Relaxed structures from a DFT study of N on O's site in amorphous InGaZnO4 of low density (5.24 g/cm³)

They can include metastable forms and reference structures, such as a clean host or a free molecule. Learned potentials proposed many of the starting structures, and made any amorphous part.

A periodic cell (24 Ga, 24 In, 1 N, 95 O and 24 Zn atoms, charge +1), relaxed in r2SCAN:
168
Lattice="13.4327 0 0 0 13.4327 0 0 0 13.4327" pbc="T T T"
N 8.113 10.415 0.015
O 3.879 6.416 0.063
O 1.725 2.754 0.373
Zn 7.41 3.875 0.544
Zn 7.362 12.24 0.487
Ga 3.484 2.06 0.552
O 12.546 10.113 0.577
In 5.787 7.115 0.685
In 1.62 9.976 0.817
O 13.222 5.071 0.859
In 9.701 6.298 1.074
O 10.004 8.308 1.2
In 4.296 12.624 1.362
Ga 8.505 9.335 1.488
O 3.401 10.68 1.509
Ga 1.003 3.922 1.615
In 13.138 7.048 1.645
O 8.418 5.02 1.797
Zn 3.001 6.651 1.777
O 7.27 7.994 1.849
O 4.294 1.342 2.021
O 1.54 7.988 2.063
O 6.516 13.086 2.128
O 7.014 2.799 2.155
O 2.168 5.005 2.525
Ga 12.414 10.25 2.47
O 11.334 6.061 2.595
Ga 6.012 1.43 2.676
O 13.213 3.054 2.705
O 4.678 7.384 2.714
Zn 11.676 4.169 2.755
O 0.792 10.671 2.794
O 5.691 10.297 2.94
O 8.467 10.49 2.902
O 12.371 8.456 3.103
Ga 6.132 8.54 3.175
Ga 3.904 10.537 3.289
O 10.182 3.241 3.357
In 8.153 3.931 3.519
O 3.513 12.384 3.472
O 11.289 11.143 3.553
In 7.027 11.769 3.677
Zn 1.314 8.934 3.766
Ga 11.043 7.372 3.934
Zn 1.516 12.232 3.931
O 0.127 0.162 4.05
O 9.359 8.029 4.113
Ga 0.099 1.997 4.191
Zn 2.186 4.517 4.373
O 5.877 1.176 4.5
O 3.323 9.266 4.466
In 9.681 10.139 4.527
Zn 11.93 12.679 4.564
O 1.707 2.666 4.739
O 7.073 5.242 4.67
Ga 10.292 2.177 4.825
O 6.311 8.12 4.932
O 10.338 0.339 4.972
Zn 7.92 6.952 5.046
In 4.348 7.393 4.992
Zn 4.365 13.285 4.996
O 8.473 2.593 5.184
O 3.994 5.342 5.3
O 5.691 11.875 5.314
O 12.098 2.488 5.368
O 8.475 11.737 5.372
O 11.498 6.902 5.648
O 0.924 8.813 5.584
O 2.069 11.636 5.733
Ga 6.984 1.788 5.838
O 1.164 5.509 5.79
Zn 5.867 4.851 6.061
In 0.008 7.147 6.199
Zn 1.985 1.901 6.449
O 10.412 9.607 6.379
O 12.353 11.914 6.366
In 2.631 9.742 6.548
Ga 7.012 11.995 6.536
Ga 9.47 0.024 6.563
O 3.63 0.651 6.573
O 8.593 6.733 6.812
O 7.627 0.365 6.857
O 5.921 2.926 6.883
In 2.816 5.266 7.041
O 3.545 7.803 6.956
Zn 10.182 7.754 6.969
In 0.755 12.235 7.167
Ga 11.111 10.98 7.305
O 0.58 0.983 7.404
O 10.091 1.722 7.382
In 12.242 2.123 7.425
O 3.01 3.264 7.445
Ga 4.399 2.092 7.543
O 5.763 5.703 7.888
O 10.087 12.377 7.938
O 1.124 10.074 8.115
O 7.019 11.176 8.083
O 3.852 10.932 8.16
O 12.94 7.519 8.26
Zn 3.563 12.879 8.257
In 7.532 7.049 8.506
O 12.862 3.751 8.618
Zn 6.305 4.112 8.848
O 2.14 5.975 8.812
Ga 9.11 2.048 8.913
In 4.241 7.349 8.945
O 11.643 10.212 8.917
O 9.557 8.074 8.972
O 6.054 8.356 9.033
Ga 13.199 9.2 8.98
Zn 5.566 10.221 8.963
O 4.251 1.093 9.07
O 1.628 12.546 9.056
In 0.015 5.715 9.207
O 7.534 2.781 9.45
Zn 0.592 0.702 9.515
O 12.13 1.275 9.466
Zn 7.856 12.081 9.494
Zn 10.829 13.242 9.645
In 2.419 10.608 9.812
O 8.858 0.386 9.876
Ga 10.135 9.565 9.887
O 10.066 3.085 10.113
O 8.247 5.843 10.117
Ga 11.863 3.254 10.154
O 3.477 8.904 10.249
O 5.099 3.978 10.31
O 11.67 5.411 10.31
O 9.118 10.96 10.422
Zn 2.493 5.182 10.599
O 6.222 11.203 10.639
In 10.055 6.697 10.673
O 0.332 9.613 10.73
In 4.274 2.186 10.845
O 2.388 3.304 10.946
Zn 8.461 4.123 10.881
O 3.986 6.447 10.889
O 3.371 12.088 11.074
O 0.781 6.09 11.185
O 10.854 8.601 11.275
O 5.691 0.698 11.407
O 1.099 0.856 11.397
O 11.36 12.306 11.365
In 7.673 1.291 11.463
Ga 5.14 12.389 11.548
O 12.851 3.354 11.744
Zn 0.716 7.933 11.843
Ga 9.62 11.935 11.938
Ga 1.076 2.611 12.01
Ga 3.775 8.047 11.968
In 12.785 11.011 12.049
Ga 2.118 12.95 12.137
In 4.924 4.958 12.152
Zn 6.596 10.027 12.205
In 12.453 5.429 12.349
O 8.002 3.056 12.368
O 10.341 5.792 12.626
O 5.438 8.57 12.623
O 8.478 13.176 12.618
O 2.216 8.671 12.752
O 4.524 3.002 12.863
O 1.124 11.607 12.856
O 12.674 7.497 13.111
O 6.605 5.487 13.171
Zn 11.117 8.854 13.168
O 9.612 10.592 13.176
O 5.528 11.858 13.266
O 3.19 0.321 13.356

A periodic cell (24 Ga, 24 In, 1 N, 95 O and 24 Zn atoms, charge +1), relaxed in HSE06:
168
Lattice="13.4327 0 0 0 13.4327 0 0 0 13.4327" pbc="T T T"
N 8.1 10.399 0.002
O 3.866 6.408 0.052
O 1.732 2.749 0.375
Zn 7.356 12.226 0.486
Ga 3.488 2.051 0.551
Zn 7.409 3.871 0.553
O 12.489 10.124 0.558
In 5.76 7.113 0.673
In 1.661 9.969 0.826
O 13.236 5.078 0.85
In 9.719 6.266 1.059
O 9.956 8.271 1.172
In 4.297 12.629 1.372
Ga 8.472 9.307 1.47
O 3.412 10.693 1.536
Ga 0.999 3.915 1.607
In 13.135 7.049 1.633
O 8.439 5.008 1.798
Zn 2.995 6.63 1.781
O 7.224 7.988 1.838
O 4.317 1.337 2.008
O 1.528 7.976 2.058
O 6.519 13.069 2.147
O 7.027 2.786 2.164
Ga 12.407 10.248 2.443
O 2.168 4.98 2.523
O 11.341 6.053 2.587
Ga 6.028 1.417 2.68
O 13.21 3.046 2.692
Zn 11.665 4.152 2.729
O 4.651 7.367 2.721
O 0.786 10.659 2.764
O 8.475 10.466 2.872
O 5.686 10.273 2.97
O 12.356 8.452 3.071
Ga 6.098 8.509 3.175
O 10.178 3.212 3.326
Ga 3.912 10.553 3.317
In 8.159 3.921 3.512
O 11.292 11.129 3.543
O 3.511 12.392 3.481
In 7.038 11.73 3.664
Zn 1.308 8.94 3.758
Ga 11.047 7.363 3.923
Zn 1.51 12.236 3.922
O 0.11 0.16 4.032
O 9.37 8.019 4.121
Ga 0.089 1.992 4.179
Zn 2.171 4.513 4.373
O 5.883 1.217 4.504
O 3.318 9.273 4.474
In 9.682 10.125 4.5
Zn 11.919 12.665 4.565
O 1.687 2.662 4.737
O 7.098 5.213 4.681
Ga 10.3 2.172 4.8
O 6.289 8.087 4.925
O 10.342 0.343 5.011
In 4.329 7.409 5.024
Zn 4.398 13.308 4.986
Zn 7.913 6.94 5.055
O 8.498 2.6 5.187
O 3.989 5.368 5.333
O 8.458 11.681 5.317
O 5.715 11.902 5.301
O 12.093 2.486 5.366
O 11.508 6.913 5.638
O 0.934 8.778 5.577
O 2.034 11.62 5.732
Ga 7.007 1.8 5.834
O 1.16 5.514 5.793
Zn 5.87 4.854 6.069
In 0.003 7.14 6.207
Zn 1.995 1.892 6.44
O 10.398 9.627 6.364
O 12.356 11.904 6.371
In 2.603 9.741 6.549
Ga 7.055 12 6.503
Ga 9.515 0.102 6.627
O 3.637 0.654 6.567
O 7.665 0.366 6.825
O 8.579 6.754 6.825
O 5.935 2.916 6.889
In 2.793 5.245 7.044
O 3.549 7.838 6.978
Zn 10.165 7.774 6.951
In 0.747 12.246 7.162
Ga 11.102 10.985 7.3
O 0.567 0.989 7.391
O 10.114 1.764 7.433
In 12.258 2.155 7.425
O 3.022 3.257 7.425
Ga 4.409 2.09 7.532
O 5.782 5.715 7.899
O 10.116 12.402 7.949
O 1.127 10.08 8.128
O 7.021 11.224 8.069
O 3.855 10.94 8.158
Zn 3.566 12.891 8.247
O 12.967 7.528 8.261
In 7.54 7.052 8.525
O 12.851 3.773 8.619
O 2.119 5.952 8.799
Zn 6.313 4.127 8.864
In 4.251 7.368 8.947
Zn 5.59 10.236 8.931
O 11.631 10.196 8.9
Ga 9.132 2.079 8.961
O 9.55 8.076 8.978
O 6.059 8.363 9.025
Ga 13.198 9.213 8.986
O 1.633 12.553 9.032
O 4.256 1.109 9.065
In 0.007 5.731 9.215
Zn 0.605 0.703 9.518
O 12.149 1.292 9.47
O 7.559 2.813 9.465
Zn 7.861 12.09 9.499
Zn 10.842 13.259 9.678
In 2.442 10.618 9.789
O 8.866 0.409 9.897
Ga 10.131 9.562 9.887
O 8.258 5.857 10.137
O 10.093 3.096 10.157
Ga 11.885 3.249 10.162
O 3.443 8.893 10.245
O 5.107 3.983 10.326
O 11.68 5.432 10.314
O 9.14 10.98 10.409
Zn 2.483 5.182 10.588
O 6.212 11.208 10.638
In 10.064 6.699 10.673
O 0.301 9.628 10.74
In 4.29 2.194 10.835
O 2.399 3.297 10.949
Zn 8.477 4.128 10.905
O 3.984 6.444 10.877
O 3.361 12.086 11.083
O 0.777 6.102 11.18
O 10.825 8.594 11.277
O 5.699 0.699 11.387
O 1.107 0.847 11.408
O 11.364 12.298 11.392
In 7.677 1.285 11.491
Ga 5.136 12.395 11.547
O 12.877 3.364 11.741
Zn 0.701 7.949 11.847
Ga 9.621 11.929 11.945
Ga 1.092 2.603 12.013
Ga 3.759 8.038 11.958
In 12.795 11.023 12.075
In 4.908 4.954 12.156
Zn 6.583 10.013 12.192
Ga 2.116 12.941 12.158
In 12.464 5.431 12.344
O 8.004 3.044 12.379
O 10.359 5.777 12.621
O 5.416 8.56 12.615
O 8.483 13.17 12.626
O 2.211 8.673 12.757
O 4.509 2.996 12.852
O 1.126 11.601 12.888
O 12.664 7.492 13.113
O 9.558 10.566 13.149
O 6.568 5.474 13.192
Zn 11.092 8.841 13.17
O 5.515 11.886 13.268
O 3.177 0.311 13.38

A periodic cell (24 Ga, 24 In, 96 O and 24 Zn atoms), relaxed in r2SCAN:
168
Lattice="13.4327 0 0 0 13.4327 0 0 0 13.4327" pbc="T T T"
O 3.055 0.276 0.034
O 3.777 6.348 0.067
O 10.86 4.5 0.17
O 1.759 2.812 0.409
Zn 7.278 12.336 0.48
Ga 3.455 2.023 0.587
Zn 7.206 3.865 0.557
In 5.762 6.976 0.678
O 0.135 5.344 0.834
O 12.752 9.889 0.794
In 9.632 6.221 0.936
In 1.529 9.977 0.852
O 10.012 8.316 1.113
Ga 8.556 9.388 1.286
In 4.246 12.622 1.405
In 12.988 7.278 1.545
O 3.304 10.704 1.51
O 7.179 8.194 1.626
Ga 1.074 4.029 1.665
O 8.121 5.242 1.773
Zn 2.907 6.667 1.781
O 4.286 1.334 2.045
Zn 11.517 4.113 2.095
O 1.473 7.997 2.117
O 6.504 13.113 2.122
O 6.944 2.872 2.206
O 11.28 6.113 2.469
O 13.153 3.14 2.574
O 2.358 4.936 2.565
O 4.673 7.392 2.622
Ga 12.457 10.252 2.611
Ga 6.003 1.448 2.678
O 8.486 10.593 2.653
O 5.59 10.364 2.878
Ga 6.067 8.606 3.02
O 0.804 10.725 2.961
O 10.124 3.303 3.13
O 12.34 8.463 3.232
Ga 3.804 10.574 3.29
In 8.127 4.066 3.476
O 3.47 12.424 3.492
O 11.264 11.214 3.558
In 6.975 11.732 3.633
Zn 1.281 8.921 3.813
Ga 11 7.298 3.91
O 0.068 0.274 4.022
O 9.336 8.046 4.005
Zn 1.463 12.328 3.972
Ga 0.035 2.128 4.1
Zn 2.212 4.592 4.423
In 9.64 10.122 4.399
O 5.895 1.212 4.484
O 3.276 9.289 4.457
Ga 10.3 2.298 4.62
Zn 11.89 12.767 4.554
O 1.634 2.743 4.713
O 7.118 5.31 4.773
O 6.288 8.215 4.79
O 10.311 0.471 4.959
Zn 7.903 7.066 4.964
In 4.353 7.459 4.989
Zn 4.375 13.343 4.993
O 8.532 2.719 5.138
O 3.982 5.409 5.189
O 8.343 11.562 5.227
O 12.044 2.592 5.312
O 5.662 11.925 5.314
O 0.828 8.9 5.626
O 11.436 6.866 5.654
Ga 7.027 1.889 5.766
O 1.232 5.58 5.848
O 2.031 11.744 5.775
Zn 5.785 4.823 6.041
In 13.411 7.157 6.141
O 10.492 9.633 6.264
Zn 2.02 1.994 6.407
O 12.272 12.144 6.427
O 3.646 0.758 6.547
In 2.565 9.828 6.535
Ga 7.049 12.074 6.476
Ga 9.546 0.301 6.611
O 7.696 0.445 6.707
O 5.956 2.98 6.8
O 8.485 7.173 6.785
O 3.451 7.935 6.911
Zn 10.234 7.848 7.034
In 2.978 5.38 7.064
Ga 11.043 11.055 7.221
In 0.705 12.325 7.204
O 0.592 1.116 7.432
In 12.263 2.212 7.37
O 3.05 3.344 7.413
Ga 4.465 2.198 7.542
O 10.163 1.851 7.585
O 5.259 5.892 7.686
O 9.806 12.308 7.698
O 1.077 10.195 8.134
In 7.046 6.996 8.155
O 12.884 7.585 8.202
O 3.84 10.977 8.168
O 6.906 11.562 8.16
Zn 3.614 12.929 8.153
O 12.78 3.854 8.586
O 2.056 6.055 8.764
Ga 13.156 9.268 8.936
O 11.609 10.32 8.852
O 4.292 1.133 9.03
In 4.025 7.499 8.952
O 5.888 8.448 8.965
Zn 5.635 10.359 8.968
O 1.693 12.652 9.018
Zn 8.399 12.214 9.115
Ga 9.285 2.041 9.205
In 13.353 5.82 9.189
O 9.982 7.968 9.162
O 7.981 5.611 9.431
Zn 0.737 0.821 9.507
O 12.254 1.368 9.621
O 7.561 2.364 9.627
Zn 6.882 4.132 9.72
In 2.418 10.697 9.8
Ga 10.226 9.599 9.922
O 9.232 0.356 10.044
Ga 12.003 3.264 10.188
O 5.153 3.961 10.341
In 9.698 6.237 10.319
O 3.219 8.886 10.332
O 8.942 10.828 10.312
O 11.597 5.361 10.436
O 10.21 3.014 10.537
Zn 2.421 5.195 10.483
Zn 11.12 0.168 10.585
O 0.171 9.533 10.72
In 4.337 2.141 10.826
O 5.995 11.012 10.765
O 2.472 3.34 10.948
O 3.899 6.449 10.869
O 0.73 6.063 11.134
O 3.277 12.092 11.169
O 1.154 0.899 11.418
O 5.66 0.622 11.483
In 7.672 1.148 11.463
Ga 5.068 12.325 11.584
O 10.782 9.746 11.708
O 12.97 3.336 11.773
Zn 0.661 7.92 11.761
O 11.138 12.291 11.916
Ga 3.639 7.975 12.032
Ga 9.379 11.45 12.015
Ga 1.198 2.632 12.053
In 4.673 4.902 12.167
In 12.569 10.775 12.237
Ga 1.996 12.909 12.223
O 9.534 6.72 12.29
Zn 6.347 9.981 12.342
Zn 9.797 3.455 12.446
In 12.532 5.332 12.434
O 8.436 12.974 12.579
O 8.119 2.734 12.699
Zn 10.72 8.205 12.745
O 5.302 8.469 12.688
O 2.084 8.565 12.845
O 0.956 11.56 12.828
O 4.525 2.908 12.871
O 12.488 7.413 12.931
O 6.458 5.364 13.049
O 8.175 10.418 13.195
O 5.487 11.806 13.332

A periodic cell (24 Ga, 24 In, 1 N, 95 O and 24 Zn atoms, net moment 1 μB), relaxed in r2SCAN:
168
Lattice="13.4327 0 0 0 13.4327 0 0 0 13.4327" pbc="T T T"
O 3.046 0.3 0.066
O 3.824 6.254 0.146
O 1.679 2.81 0.366
Zn 7.138 12.733 0.403
Ga 3.394 2.064 0.603
Zn 7.352 3.85 0.577
In 5.723 7.018 0.729
O 13.156 5.125 0.932
In 1.486 9.939 0.857
In 9.63 6.352 0.973
O 9.959 8.37 0.985
O 12.802 9.56 1.02
Ga 8.467 9.397 1.277
In 4.186 12.633 1.438
O 3.278 10.683 1.507
Ga 0.978 3.969 1.63
In 13.024 7.25 1.603
O 7.235 8.074 1.731
O 8.354 5.089 1.779
Zn 2.951 6.593 1.833
O 4.198 1.388 2.095
O 6.428 13.173 2.131
O 6.959 2.84 2.206
O 1.524 7.882 2.177
O 2.247 4.893 2.55
O 11.218 6.122 2.506
Zn 11.685 4.231 2.607
Ga 5.91 1.508 2.727
O 13.207 3.07 2.716
O 4.692 7.364 2.713
O 8.456 10.584 2.655
Ga 12.522 10.114 2.772
O 5.62 10.321 2.859
Ga 6.112 8.574 3.097
O 0.862 10.63 3.051
O 10.191 3.293 3.261
Ga 3.828 10.512 3.274
O 12.407 8.328 3.426
In 8.161 3.988 3.511
O 3.498 12.365 3.511
O 11.282 11.117 3.592
In 6.963 11.758 3.603
Zn 1.406 8.824 3.862
O 0.106 0.171 4.043
Ga 10.97 7.273 3.989
O 9.306 8.007 4.021
Zn 1.495 12.231 4.066
Ga 0.108 2.007 4.201
Zn 2.185 4.488 4.401
In 9.603 10.105 4.378
O 5.885 1.137 4.513
O 3.363 9.25 4.502
Zn 11.935 12.665 4.595
Ga 10.331 2.219 4.718
O 7.045 5.244 4.688
O 1.707 2.652 4.795
O 6.339 8.2 4.861
O 10.361 0.377 4.968
Zn 7.879 6.967 4.998
In 4.415 7.395 5.037
Zn 4.366 13.252 5.04
O 8.517 2.595 5.129
O 8.38 11.621 5.194
O 12.089 2.552 5.332
O 5.676 11.839 5.316
O 4.058 5.359 5.364
O 11.409 6.777 5.702
O 0.977 8.776 5.683
Ga 7.025 1.787 5.8
O 1.19 5.514 5.791
O 2.11 11.683 5.849
In 13.381 7.117 6.127
Zn 5.956 4.832 6.194
O 10.313 9.591 6.271
O 12.357 11.851 6.372
Zn 2.034 1.868 6.507
Ga 7.061 11.964 6.471
Ga 9.552 0.205 6.597
O 3.708 0.704 6.591
In 2.67 9.765 6.595
O 7.694 0.336 6.766
O 5.996 2.914 6.833
O 8.514 6.749 6.77
Zn 10.108 7.762 6.938
O 3.624 7.852 6.99
In 2.836 5.249 7.054
Ga 11.064 10.921 7.233
O 0.529 0.956 7.279
In 0.72 12.247 7.261
O 10.134 1.824 7.433
In 12.335 2.238 7.388
O 3.061 3.255 7.487
Ga 4.507 2.142 7.58
O 10.03 12.357 7.841
O 5.847 5.642 8.014
O 7.103 11.273 8.101
O 12.995 7.518 8.195
O 1.143 10.147 8.17
O 3.935 10.94 8.175
Zn 3.624 12.922 8.198
O 12.88 3.924 8.533
In 7.476 7.04 8.491
O 2.229 6.008 8.83
O 11.539 9.988 8.769
O 9.464 8.004 8.926
Ga 13.209 9.196 8.926
Ga 9.191 2.182 8.985
In 4.192 7.385 9.011
Zn 5.673 10.272 8.978
O 1.803 12.652 9.024
O 4.412 1.089 9.08
O 6.026 8.372 9.056
Zn 8.355 12.179 9.146
In 0.074 5.8 9.217
Zn 6.615 4.282 9.259
O 12.158 1.534 9.427
O 7.5 2.575 9.495
Zn 10.956 13.333 9.608
Zn 0.386 0.437 9.713
In 2.505 10.688 9.794
O 9.099 0.453 9.875
Ga 10.105 9.466 9.865
O 12.508 12.376 10.04
Ga 11.921 3.352 10.086
O 8.169 5.632 10.078
O 10.097 3.254 10.171
O 11.704 5.491 10.315
O 3.318 8.872 10.311
O 5.125 3.969 10.396
O 9.289 11.014 10.372
Zn 2.51 5.135 10.595
In 9.975 6.618 10.58
O 0.174 9.465 10.715
O 6.004 11.081 10.727
In 4.305 2.156 10.854
O 2.409 3.258 10.944
O 3.963 6.433 10.949
O 0.808 6.033 11.208
O 3.269 12.073 11.244
In 7.697 1.271 11.338
O 10.517 8.482 11.34
Zn 8.847 4.217 11.413
O 5.707 0.668 11.526
O 1.02 0.83 11.533
Ga 5.066 12.385 11.561
O 12.853 3.377 11.726
In 12.725 11.183 11.654
Zn 0.62 7.896 11.82
Ga 1.068 2.608 12.002
Ga 3.618 7.99 12.014
In 4.839 4.898 12.229
Ga 9.266 11.404 12.186
Zn 6.233 10.017 12.341
Ga 1.981 12.902 12.292
In 12.416 5.379 12.362
O 8.051 2.901 12.503
O 10.129 5.52 12.533
O 8.455 13.046 12.569
O 10.984 10.998 12.708
O 5.224 8.505 12.757
O 4.498 2.919 12.905
O 2.083 8.534 12.861
O 0.915 11.544 12.885
O 12.505 7.391 13.009
O 6.587 5.446 13.147
Zn 11.263 9.014 13.106
N 8.026 10.254 13.083
O 5.47 11.884 13.332

A periodic cell (24 Ga, 24 In, 1 N, 95 O and 24 Zn atoms, net moment 1 μB), relaxed in HSE06:
168
Lattice="13.4327 0 0 0 13.4327 0 0 0 13.4327" pbc="T T T"
O 3.026 0.285 0.099
O 3.811 6.233 0.155
O 1.69 2.806 0.359
Zn 7.136 12.752 0.418
Ga 3.4 2.049 0.598
Zn 7.361 3.844 0.571
In 5.696 7.019 0.726
O 13.14 5.103 0.906
In 1.491 9.927 0.86
In 9.662 6.323 0.967
O 9.941 8.332 0.98
O 12.812 9.559 1.001
Ga 8.458 9.361 1.277
In 4.18 12.63 1.449
O 3.266 10.69 1.52
Ga 0.954 3.947 1.603
In 13.037 7.223 1.599
O 7.21 8.062 1.723
O 8.4 5.058 1.763
Zn 2.958 6.574 1.857
O 4.223 1.375 2.077
O 6.958 2.837 2.205
O 1.516 7.866 2.173
O 6.45 13.166 2.159
O 11.233 6.099 2.511
Zn 11.658 4.193 2.579
O 2.179 4.894 2.556
O 8.457 10.553 2.647
Ga 5.923 1.502 2.731
O 13.195 3.052 2.701
O 4.684 7.359 2.706
Ga 12.522 10.095 2.749
O 5.614 10.309 2.863
O 0.855 10.613 3.04
Ga 6.09 8.557 3.086
O 10.175 3.239 3.222
Ga 3.83 10.515 3.279
O 12.413 8.309 3.396
In 8.168 3.973 3.493
O 3.497 12.364 3.512
O 11.279 11.081 3.577
In 6.973 11.723 3.592
Zn 1.41 8.825 3.856
O 0.073 0.141 3.993
Ga 10.989 7.259 3.983
O 9.334 7.999 4.027
Zn 1.486 12.221 4.045
Ga 0.065 1.963 4.178
Zn 1.952 4.478 4.375
In 9.606 10.087 4.369
O 5.878 1.171 4.517
O 3.362 9.26 4.508
Zn 11.916 12.633 4.585
Ga 10.319 2.194 4.694
O 7.115 5.224 4.702
O 1.649 2.63 4.769
O 6.35 8.206 4.845
O 10.359 0.363 4.981
Zn 7.888 6.969 5.001
Zn 4.394 13.265 5.026
O 8.526 2.587 5.122
In 4.436 7.462 5.112
O 8.377 11.584 5.173
O 12.065 2.544 5.314
O 5.701 11.855 5.299
O 4.151 5.456 5.466
O 11.429 6.788 5.702
O 0.99 8.759 5.682
Ga 7.034 1.792 5.796
O 1.186 5.535 5.808
O 2.076 11.677 5.843
Zn 6.001 4.853 6.216
In 13.379 7.137 6.153
O 10.313 9.601 6.266
O 12.355 11.837 6.374
Zn 2.041 1.857 6.472
Ga 7.083 11.963 6.453
Ga 9.566 0.223 6.616
O 3.713 0.708 6.577
In 2.639 9.79 6.603
O 7.711 0.333 6.742
O 6.009 2.91 6.831
O 8.498 6.793 6.786
Zn 10.101 7.777 6.934
In 2.847 5.226 7.036
O 3.645 7.958 7.035
O 0.498 0.957 7.172
Ga 11.06 10.92 7.235
In 0.709 12.274 7.243
In 12.341 2.248 7.369
O 3.057 3.246 7.446
O 10.145 1.829 7.453
Ga 4.511 2.15 7.552
O 10.042 12.364 7.845
O 5.906 5.649 8.046
O 7.109 11.296 8.091
O 13.023 7.532 8.21
O 1.143 10.164 8.2
O 3.937 10.985 8.179
Zn 3.615 12.96 8.203
O 12.873 3.934 8.513
In 7.486 7.052 8.518
O 2.231 5.996 8.794
O 11.534 9.989 8.77
O 9.472 8.004 8.942
Ga 9.2 2.186 9
In 4.191 7.424 9.025
Ga 13.208 9.213 8.951
Zn 5.687 10.291 8.967
O 1.775 12.678 9
O 4.402 1.131 9.068
O 6.03 8.383 9.064
Zn 8.382 12.168 9.143
In 0.076 5.802 9.208
Zn 6.645 4.307 9.31
O 12.19 1.532 9.401
O 7.522 2.586 9.52
Zn 10.962 13.354 9.626
Zn 0.372 0.409 9.77
In 2.535 10.726 9.774
O 9.1 0.458 9.883
Ga 10.112 9.462 9.879
Ga 11.946 3.345 10.07
O 8.2 5.642 10.102
O 12.483 12.385 10.126
O 10.131 3.241 10.174
O 11.711 5.497 10.305
O 3.301 8.9 10.311
O 5.135 3.994 10.425
O 9.277 10.996 10.389
Zn 2.512 5.149 10.57
In 9.99 6.617 10.578
O 0.105 9.455 10.746
O 5.967 11.086 10.736
In 4.324 2.182 10.839
O 2.422 3.268 10.938
O 3.951 6.454 10.947
O 0.803 6.04 11.183
O 3.256 12.106 11.236
In 7.702 1.271 11.342
O 10.506 8.469 11.347
Zn 8.904 4.199 11.431
O 5.712 0.678 11.494
O 1.03 0.836 11.561
Ga 5.057 12.404 11.569
O 12.878 3.384 11.702
In 12.714 11.172 11.707
Zn 0.61 7.896 11.83
Ga 1.09 2.617 11.994
Ga 3.608 8.01 12.003
In 4.818 4.902 12.248
Ga 9.257 11.4 12.198
In 12.426 5.375 12.341
Zn 6.215 10.016 12.331
Ga 1.974 12.899 12.316
O 8.076 2.887 12.504
O 10.16 5.51 12.532
O 8.448 13.04 12.571
O 10.966 10.982 12.725
O 5.207 8.502 12.759
O 4.48 2.912 12.892
O 2.079 8.539 12.859
O 0.917 11.539 12.899
O 12.507 7.37 13.024
Zn 11.249 8.99 13.115
N 8.019 10.238 13.089
O 6.551 5.436 13.178
O 5.461 11.922 13.34
